Relaxed structures: P63/mmc Ru(10-10) on Fm-3m TaN(100)

5 cells of Ru(10-10) on 6 of TaN(100), with [2-423] along [01-3]; the film is strained by +2.8% and −2.4% in the plane and +0.0% along its normal. The learned potential PET-MAD placed the film on the substrate, for up to three pairs of terminations. DFT then relaxed up to 6 Å on each side of the interface, with the rest of the substrate held and the rest of the film rigid, and the same atoms of each slab alone.

The interface (N36Ru50Ta36), relaxed in r2SCAN+rVV10:
122
Lattice="3.1032 6.2063 0 -6.2063 6.2063 0 0 0 38.4" pbc="T T F"
N -0.277 3.003 7.437
N -3.381 6.106 7.437
N -0.277 6.106 7.437
N 2.826 6.106 7.437
N -3.381 9.209 7.437
N -0.277 9.209 7.437
Ta -1.831 4.551 7.798
Ta 1.272 4.551 7.798
Ta -4.934 7.654 7.798
Ta -1.831 7.654 7.798
Ta 1.273 7.654 7.798
Ta -1.831 10.757 7.798
Ta -0.238 3.025 9.723
Ta -3.341 6.128 9.723
Ta -0.238 6.128 9.723
Ta 2.865 6.128 9.723
Ta -3.341 9.231 9.723
Ta -0.238 9.231 9.723
N -1.789 4.58 9.975
N 1.314 4.579 9.975
N -4.892 7.683 9.975
N -1.789 7.683 9.975
N 1.314 7.683 9.975
N -1.789 10.786 9.975
N -0.301 3.011 11.978
N -3.404 6.114 11.978
N -0.301 6.114 11.978
N 2.802 6.114 11.978
N -3.404 9.217 11.978
N -0.301 9.217 11.978
Ta -1.844 4.565 12.189
Ta 1.259 4.565 12.189
Ta -4.947 7.668 12.189
Ta -1.844 7.668 12.189
Ta 1.259 7.668 12.189
Ta -1.844 10.771 12.189
N 1.441 4.397 14.242
Ta -3.313 6.003 14.209
Ta -0.115 6.006 14.249
Ta -3.204 9.126 14.239
Ta -0.214 2.903 14.274
N -1.711 4.461 14.282
Ta 2.725 6.234 14.3
N -1.677 7.489 14.273
N -4.79 7.574 14.333
N 1.06 7.875 14.313
Ta -0.394 9.321 14.259
N -2.031 10.988 14.272
Ta 1.269 4.621 16.348
Ta -1.972 4.522 16.394
N -3.385 6.171 16.445
Ta -5.078 7.642 16.435
Ta 1.378 7.615 16.415
Ta -1.824 7.738 16.37
Ta -1.723 10.721 16.384
N -0.313 6.112 16.483
N -0.228 9.114 16.541
N -3.417 9.213 16.48
N -0.297 3.069 16.563
N 2.879 6.011 16.609
N 1.268 4.549 18.468
N -1.916 4.551 18.464
N -1.831 7.648 18.501
N -1.719 10.748 18.463
N -4.939 7.579 18.64
N 1.295 7.709 18.645
Ta -0.264 6.155 18.792
Ta -3.381 9.138 18.783
Ta -0.325 3.144 19.056
Ta 2.883 5.926 19.073
Ta -3.311 6.061 19.22
Ta -0.331 9.234 19.228
Ru 1.522 7.062 20.87
Ru -5.169 8.255 20.871
Ru -0.931 5.731 21.064
Ru -2.721 9.589 21.059
Ru -3.376 4.557 21.23
Ru -1.183 3.275 21.728
Ru -5.571 5.836 21.732
Ru 1.278 4.556 21.759
Ru -3.016 7.046 21.793
Ru -0.636 8.275 21.794
Ru -0.274 1.453 23.3
Ru 0.342 6.426 23.307
Ru -3.992 8.893 23.306
Ru -2.118 5.168 23.407
Ru -1.533 10.151 23.408
Ru 0.059 3.928 24.049
Ru 2.498 5.185 24.049
Ru -2.453 2.674 24.061
Ru -4.3 6.439 24.062
Ru -1.825 7.659 24.114
Ru 0.969 2.073 25.639
Ru -3.376 4.557 25.649
Ru 1.588 7.041 25.638
Ru -0.876 5.797 25.662
Ru -2.774 9.523 25.661
Ru -1.204 3.316 26.413
Ru 1.278 4.557 26.413
Ru -5.548 5.798 26.413
Ru -3.066 7.04 26.413
Ru -0.584 8.281 26.413
Ru -0.273 1.453 28.001
Ru -2.135 5.177 28.001
Ru 0.348 6.418 28.001
Ru -3.997 8.901 28.001
Ru -1.514 10.142 28.001
Ru -2.445 2.693 28.761
Ru 0.037 3.934 28.761
Ru 2.52 5.176 28.761
Ru -4.307 6.417 28.761
Ru -1.824 7.658 28.761
Ru 0.97 2.073 30.298
Ru -3.374 4.556 30.298
Ru -0.892 5.797 30.298
Ru 1.591 7.038 30.298
Ru -2.754 9.521 30.298
Ru -1.203 3.314 30.958
Ru 1.28 4.556 30.958
Ru -5.547 5.797 30.958
Ru -3.065 7.038 30.958
Ru -0.582 8.28 30.958

The strained slab of P63/mmc Ru(10-10) alone (Ru50), relaxed in r2SCAN+rVV10:
50
Lattice="3.1032 6.2063 0 -6.2063 6.2063 0 0 0 23.04" pbc="T T F"
Ru 0.975 2.135 6.554
Ru -3.37 4.618 6.554
Ru -0.887 5.859 6.554
Ru 1.595 7.1 6.554
Ru -2.749 9.583 6.554
Ru -1.197 3.376 7.263
Ru 1.285 4.618 7.263
Ru -5.541 5.859 7.263
Ru -3.059 7.1 7.263
Ru -0.576 8.341 7.263
Ru -0.266 1.514 8.794
Ru -2.128 5.238 8.794
Ru 0.354 6.479 8.794
Ru -3.99 8.962 8.794
Ru -1.508 10.203 8.794
Ru -2.439 2.756 9.552
Ru 0.044 3.997 9.552
Ru 2.526 5.238 9.552
Ru -4.3 6.479 9.552
Ru -1.818 7.721 9.552
Ru 0.975 2.135 11.137
Ru -3.369 4.618 11.137
Ru -0.887 5.859 11.137
Ru 1.596 7.1 11.137
Ru -2.749 9.583 11.137
Ru -1.197 3.377 11.893
Ru 1.285 4.618 11.893
Ru -5.542 5.859 11.893
Ru -3.059 7.1 11.893
Ru -0.577 8.342 11.893
Ru -0.266 1.514 13.48
Ru -2.128 5.238 13.48
Ru 0.355 6.479 13.48
Ru -3.99 8.962 13.48
Ru -1.507 10.203 13.48
Ru -2.438 2.754 14.24
Ru 0.044 3.995 14.24
Ru 2.527 5.236 14.24
Ru -4.3 6.478 14.24
Ru -1.818 7.719 14.24
Ru 0.977 2.134 15.777
Ru -3.367 4.617 15.777
Ru -0.885 5.858 15.777
Ru 1.598 7.099 15.777
Ru -2.747 9.581 15.777
Ru -1.196 3.375 16.437
Ru 1.287 4.616 16.437
Ru -5.54 5.858 16.437
Ru -3.058 7.099 16.437
Ru -0.575 8.34 16.437
